Relaxed structures from a DFT study of the reaction AsH3(g) → AsH2* + H* (dissociative adsorption) at neighbouring atoms of two dimers in one row (bare Si and bare Si) on clean Si(001)-2×1

They can include metastable forms and reference structures, such as a clean host or a free molecule. Learned potentials proposed many of the starting structures, and made any amorphous part.

A slab (AsH35Si112), relaxed in r2SCAN+rVV10 with the first 64 atoms held:
148
Lattice="15.3748 0 0 0 15.3748 0 0 0 25" pbc="T T F"
H 1.922 0.789 6
H 5.766 0.789 6
H 9.609 0.789 6
H 13.453 0.789 6
H 1.922 3.055 6
H 5.766 3.055 6
H 9.609 3.055 6
H 13.453 3.055 6
H 1.922 4.633 6
H 5.766 4.633 6
H 9.609 4.633 6
H 13.453 4.633 6
H 1.922 6.899 6
H 5.766 6.899 6
H 9.609 6.899 6
H 13.453 6.899 6
H 1.922 8.476 6
H 5.766 8.476 6
H 9.609 8.476 6
H 13.453 8.476 6
H 1.922 10.742 6
H 5.766 10.742 6
H 9.609 10.742 6
H 13.453 10.742 6
H 1.922 12.32 6
H 5.766 12.32 6
H 9.609 12.32 6
H 13.453 12.32 6
H 1.922 14.586 6
H 5.766 14.586 6
H 9.609 14.586 6
H 13.453 14.586 6
Si 1.922 1.922 6.968
Si 5.766 1.922 6.968
Si 9.609 1.922 6.968
Si 13.453 1.922 6.968
Si 1.922 5.766 6.968
Si 5.766 5.766 6.968
Si 9.609 5.766 6.968
Si 13.453 5.766 6.968
Si 1.922 9.609 6.968
Si 5.766 9.609 6.968
Si 9.609 9.609 6.968
Si 13.453 9.609 6.968
Si 1.922 13.453 6.968
Si 5.766 13.453 6.968
Si 9.609 13.453 6.968
Si 13.453 13.453 6.968
Si 0 1.922 8.327
Si 3.844 1.922 8.327
Si 7.687 1.922 8.327
Si 11.531 1.922 8.327
Si 0 5.766 8.327
Si 3.844 5.766 8.327
Si 7.687 5.766 8.327
Si 11.531 5.766 8.327
Si 0 9.609 8.327
Si 3.844 9.609 8.327
Si 7.687 9.609 8.327
Si 11.531 9.609 8.327
Si 0 13.453 8.327
Si 3.844 13.453 8.327
Si 7.687 13.453 8.327
Si 11.531 13.453 8.327
Si 3.86 0 9.685
Si 7.63 -0.001 9.683
Si 11.55 0.002 9.685
Si 15.308 0 9.685
Si 3.908 3.844 9.681
Si 7.672 3.844 9.684
Si 11.591 3.844 9.685
Si 15.355 3.844 9.687
Si 3.86 7.688 9.685
Si 7.63 7.688 9.683
Si 11.55 7.685 9.685
Si 15.308 7.688 9.685
Si 3.908 11.531 9.679
Si 7.674 11.531 9.683
Si 11.597 11.531 9.679
Si 15.355 11.531 9.686
Si 1.889 -0.001 10.942
Si 9.586 0 10.944
Si 1.953 3.844 10.937
Si 9.636 3.844 10.946
Si 1.889 7.688 10.942
Si 9.586 7.687 10.944
Si 1.953 11.531 10.935
Si 9.643 11.531 10.936
Si 5.739 0 11.137
Si 5.795 3.844 11.138
Si 13.477 3.844 11.146
Si 5.739 7.687 11.137
Si 13.422 7.69 11.148
Si 5.793 11.531 11.133
Si 13.479 11.531 11.144
Si 13.423 15.373 11.148
Si 1.921 1.923 12.266
Si 9.606 1.922 12.271
Si 1.921 5.764 12.267
Si 9.606 5.766 12.272
Si 1.92 9.614 12.267
Si 9.613 9.608 12.258
Si 1.92 13.448 12.267
Si 9.613 13.454 12.258
Si 5.767 1.922 12.545
Si 5.767 5.766 12.544
Si 5.771 9.61 12.54
Si 5.771 13.452 12.54
Si 13.445 1.922 12.557
Si 13.445 5.765 12.556
Si 13.437 9.613 12.558
Si 13.437 13.449 12.557
Si 0.105 1.819 13.803
Si 7.787 1.811 13.805
Si 3.741 2.032 13.797
Si 11.415 2.025 13.811
Si 3.741 5.658 13.797
Si 11.415 5.663 13.812
Si 0.105 5.867 13.803
Si 7.787 5.876 13.805
Si 0.101 9.507 13.803
Si 7.815 9.52 13.757
Si 3.744 9.717 13.793
Si 11.407 9.737 13.816
Si 3.744 13.347 13.793
Si 11.407 13.326 13.816
Si 7.815 13.541 13.757
Si 0.101 13.554 13.803
Si 2.86 0.001 14.528
Si 1.002 3.843 14.537
Si 8.661 3.843 14.543
Si 2.859 7.688 14.529
Si 10.531 7.702 14.525
Si 10.53 15.361 14.526
Si 0.987 11.53 14.55
Si 8.552 11.531 14.752
Si 0.638 -0.001 15.249
Si 0.637 7.687 15.25
Si 8.306 7.709 15.233
Si 8.305 15.352 15.234
Si 3.228 3.844 15.261
Si 10.882 3.844 15.258
Si 3.227 11.532 15.257
Si 10.905 11.532 15.33
H 5.838 11.536 16.699
As 7.341 11.529 16.847
H 7.549 10.363 17.764
H 7.561 12.681 17.779

A slab (AsH37Si112), relaxed in r2SCAN+rVV10 with the first 64 atoms held:
150
Lattice="15.3748 0 0 0 15.3748 0 0 0 25" pbc="T T F"
H 1.922 0.789 6
H 5.766 0.789 6
H 9.609 0.789 6
H 13.453 0.789 6
H 1.922 3.055 6
H 5.766 3.055 6
H 9.609 3.055 6
H 13.453 3.055 6
H 1.922 4.633 6
H 5.766 4.633 6
H 9.609 4.633 6
H 13.453 4.633 6
H 1.922 6.899 6
H 5.766 6.899 6
H 9.609 6.899 6
H 13.453 6.899 6
H 1.922 8.476 6
H 5.766 8.476 6
H 9.609 8.476 6
H 13.453 8.476 6
H 1.922 10.742 6
H 5.766 10.742 6
H 9.609 10.742 6
H 13.453 10.742 6
H 1.922 12.32 6
H 5.766 12.32 6
H 9.609 12.32 6
H 13.453 12.32 6
H 1.922 14.586 6
H 5.766 14.586 6
H 9.609 14.586 6
H 13.453 14.586 6
Si 1.922 1.922 6.968
Si 5.766 1.922 6.968
Si 9.609 1.922 6.968
Si 13.453 1.922 6.968
Si 1.922 5.766 6.968
Si 5.766 5.766 6.968
Si 9.609 5.766 6.968
Si 13.453 5.766 6.968
Si 1.922 9.609 6.968
Si 5.766 9.609 6.968
Si 9.609 9.609 6.968
Si 13.453 9.609 6.968
Si 1.922 13.453 6.968
Si 5.766 13.453 6.968
Si 9.609 13.453 6.968
Si 13.453 13.453 6.968
Si 0 1.922 8.327
Si 3.844 1.922 8.327
Si 7.687 1.922 8.327
Si 11.531 1.922 8.327
Si 0 5.766 8.327
Si 3.844 5.766 8.327
Si 7.687 5.766 8.327
Si 11.531 5.766 8.327
Si 0 9.609 8.327
Si 3.844 9.609 8.327
Si 7.687 9.609 8.327
Si 11.531 9.609 8.327
Si 0 13.453 8.327
Si 3.844 13.453 8.327
Si 7.687 13.453 8.327
Si 11.531 13.453 8.327
Si 3.865 0 9.687
Si 7.631 -0.001 9.687
Si 11.546 0.002 9.685
Si 15.315 0.002 9.679
Si 3.903 3.841 9.679
Si 7.673 3.842 9.687
Si 11.587 3.844 9.688
Si 15.353 3.844 9.688
Si 3.863 7.687 9.685
Si 7.635 7.689 9.684
Si 11.556 7.687 9.68
Si 15.316 7.686 9.68
Si 3.903 11.532 9.679
Si 7.663 11.531 9.681
Si 11.583 11.529 9.684
Si 15.355 11.531 9.686
Si 1.894 0.001 10.939
Si 1.95 3.844 10.94
Si 1.893 7.687 10.941
Si 9.595 7.697 10.941
Si 1.951 11.533 10.939
Si 9.625 11.522 10.943
Si 9.634 3.848 10.958
Si 9.585 15.371 10.954
Si 13.428 0.007 11.133
Si 5.789 3.835 11.133
Si 13.475 3.847 11.148
Si 5.744 7.689 11.136
Si 13.433 7.682 11.137
Si 5.784 11.536 11.135
Si 13.473 11.529 11.138
Si 5.742 15.371 11.146
Si 1.921 1.922 12.266
Si 9.609 1.92 12.288
Si 1.918 5.765 12.268
Si 9.64 5.779 12.263
Si 1.922 9.611 12.267
Si 9.612 9.608 12.266
Si 9.579 13.442 12.261
Si 1.923 13.454 12.268
Si 5.752 5.758 12.53
Si 5.761 9.613 12.538
Si 13.455 9.606 12.542
Si 13.464 13.46 12.532
Si 5.765 1.921 12.555
Si 13.452 1.921 12.556
Si 13.442 5.767 12.559
Si 5.773 13.452 12.556
Si 0.108 1.812 13.804
Si 7.787 1.806 13.825
Si 3.735 2.026 13.803
Si 11.43 2.032 13.825
Si 3.735 5.654 13.802
Si 11.406 5.719 13.805
Si 7.79 5.8 13.753
Si 0.101 5.87 13.803
Si 0.105 9.5 13.799
Si 7.801 9.612 13.761
Si 11.417 9.609 13.771
Si 3.739 9.72 13.8
Si 3.741 13.344 13.802
Si 11.425 13.418 13.758
Si 7.811 13.502 13.794
Si 0.107 13.563 13.801
Si 10.494 0.029 14.547
Si 0.987 3.843 14.539
Si 8.721 3.813 14.545
Si 2.857 7.688 14.532
Si 0.985 11.53 14.534
Si 2.85 15.371 14.536
Si 8.43 7.698 14.995
Si 10.836 7.678 14.991
Si 8.361 11.543 14.991
Si 10.768 11.522 14.995
Si 10.934 3.873 15.239
Si 8.28 15.341 15.241
Si 0.626 -0.001 15.268
Si 3.212 3.841 15.261
Si 0.635 7.686 15.256
Si 3.21 11.532 15.26
H 7.868 7.673 16.376
H 11.354 7.699 16.39
H 11.317 11.545 16.383
H 6.104 11.587 16.74
As 7.537 11.386 17.219
H 7.723 12.879 17.445

A slab (AsH35Si112), relaxed in r2SCAN+rVV10 with the first 64 atoms held:
148
Lattice="15.3748 0 0 0 15.3748 0 0 0 25" pbc="T T F"
H 1.922 0.789 6
H 5.766 0.789 6
H 9.609 0.789 6
H 13.453 0.789 6
H 1.922 3.055 6
H 5.766 3.055 6
H 9.609 3.055 6
H 13.453 3.055 6
H 1.922 4.633 6
H 5.766 4.633 6
H 9.609 4.633 6
H 13.453 4.633 6
H 1.922 6.899 6
H 5.766 6.899 6
H 9.609 6.899 6
H 13.453 6.899 6
H 1.922 8.476 6
H 5.766 8.476 6
H 9.609 8.476 6
H 13.453 8.476 6
H 1.922 10.742 6
H 5.766 10.742 6
H 9.609 10.742 6
H 13.453 10.742 6
H 1.922 12.32 6
H 5.766 12.32 6
H 9.609 12.32 6
H 13.453 12.32 6
H 1.922 14.586 6
H 5.766 14.586 6
H 9.609 14.586 6
H 13.453 14.586 6
Si 1.922 1.922 6.968
Si 5.766 1.922 6.968
Si 9.609 1.922 6.968
Si 13.453 1.922 6.968
Si 1.922 5.766 6.968
Si 5.766 5.766 6.968
Si 9.609 5.766 6.968
Si 13.453 5.766 6.968
Si 1.922 9.609 6.968
Si 5.766 9.609 6.968
Si 9.609 9.609 6.968
Si 13.453 9.609 6.968
Si 1.922 13.453 6.968
Si 5.766 13.453 6.968
Si 9.609 13.453 6.968
Si 13.453 13.453 6.968
Si 0 1.922 8.327
Si 3.844 1.922 8.327
Si 7.687 1.922 8.327
Si 11.531 1.922 8.327
Si 0 5.766 8.327
Si 3.844 5.766 8.327
Si 7.687 5.766 8.327
Si 11.531 5.766 8.327
Si 0 9.609 8.327
Si 3.844 9.609 8.327
Si 7.687 9.609 8.327
Si 11.531 9.609 8.327
Si 0 13.453 8.327
Si 3.844 13.453 8.327
Si 7.687 13.453 8.327
Si 11.531 13.453 8.327
Si 3.864 0 9.686
Si 7.628 -0.001 9.685
Si 11.545 0.001 9.685
Si 15.315 0.002 9.678
Si 3.902 3.841 9.677
Si 7.67 3.843 9.685
Si 11.585 3.844 9.689
Si 15.353 3.843 9.687
Si 3.864 7.687 9.684
Si 7.64 7.69 9.688
Si 11.556 7.688 9.682
Si 15.317 7.686 9.679
Si 3.904 11.533 9.678
Si 7.667 11.531 9.684
Si 11.582 11.529 9.686
Si 15.357 11.531 9.685
Si 1.893 0 10.939
Si 1.95 3.843 10.939
Si 1.895 7.688 10.94
Si 1.952 11.533 10.939
Si 9.63 3.85 10.957
Si 9.601 7.701 10.953
Si 9.628 11.526 10.955
Si 9.582 15.373 10.95
Si 13.429 0.007 11.131
Si 5.786 3.833 11.13
Si 13.475 3.844 11.146
Si 5.744 7.689 11.135
Si 13.435 7.68 11.136
Si 5.785 11.537 11.134
Si 13.476 11.529 11.136
Si 5.74 15.372 11.144
Si 1.921 1.922 12.266
Si 9.603 1.922 12.28
Si 1.921 5.765 12.266
Si 9.637 5.78 12.268
Si 1.926 9.611 12.266
Si 9.609 9.613 12.289
Si 9.575 13.449 12.268
Si 1.925 13.454 12.268
Si 5.75 5.755 12.526
Si 5.758 9.613 12.537
Si 13.47 9.605 12.537
Si 13.472 13.46 12.529
Si 5.764 1.92 12.552
Si 13.451 1.919 12.553
Si 13.449 5.764 12.554
Si 5.772 13.453 12.554
Si 0.107 1.812 13.803
Si 7.784 1.801 13.821
Si 3.735 2.028 13.802
Si 11.423 2.023 13.812
Si 3.736 5.653 13.8
Si 11.417 5.695 13.8
Si 7.783 5.795 13.752
Si 0.106 5.871 13.8
Si 0.113 9.497 13.801
Si 7.788 9.612 13.769
Si 11.447 9.606 13.781
Si 3.74 9.72 13.801
Si 3.742 13.346 13.802
Si 11.439 13.421 13.759
Si 7.803 13.508 13.796
Si 0.111 13.562 13.803
Si 10.491 0.02 14.542
Si 0.992 3.842 14.535
Si 8.713 3.807 14.538
Si 2.86 7.687 14.532
Si 0.988 11.529 14.535
Si 2.853 15.373 14.538
Si 10.815 7.665 14.918
Si 10.747 11.524 14.938
Si 8.424 7.694 14.991
Si 8.346 11.547 14.99
Si 10.926 3.855 15.234
Si 8.277 15.342 15.247
Si 0.628 0 15.266
Si 3.216 3.841 15.263
Si 0.637 7.683 15.259
Si 3.213 11.533 15.26
H 7.881 7.663 16.379
H 6.094 11.56 16.734
As 7.53 11.397 17.221
H 7.68 12.897 17.428
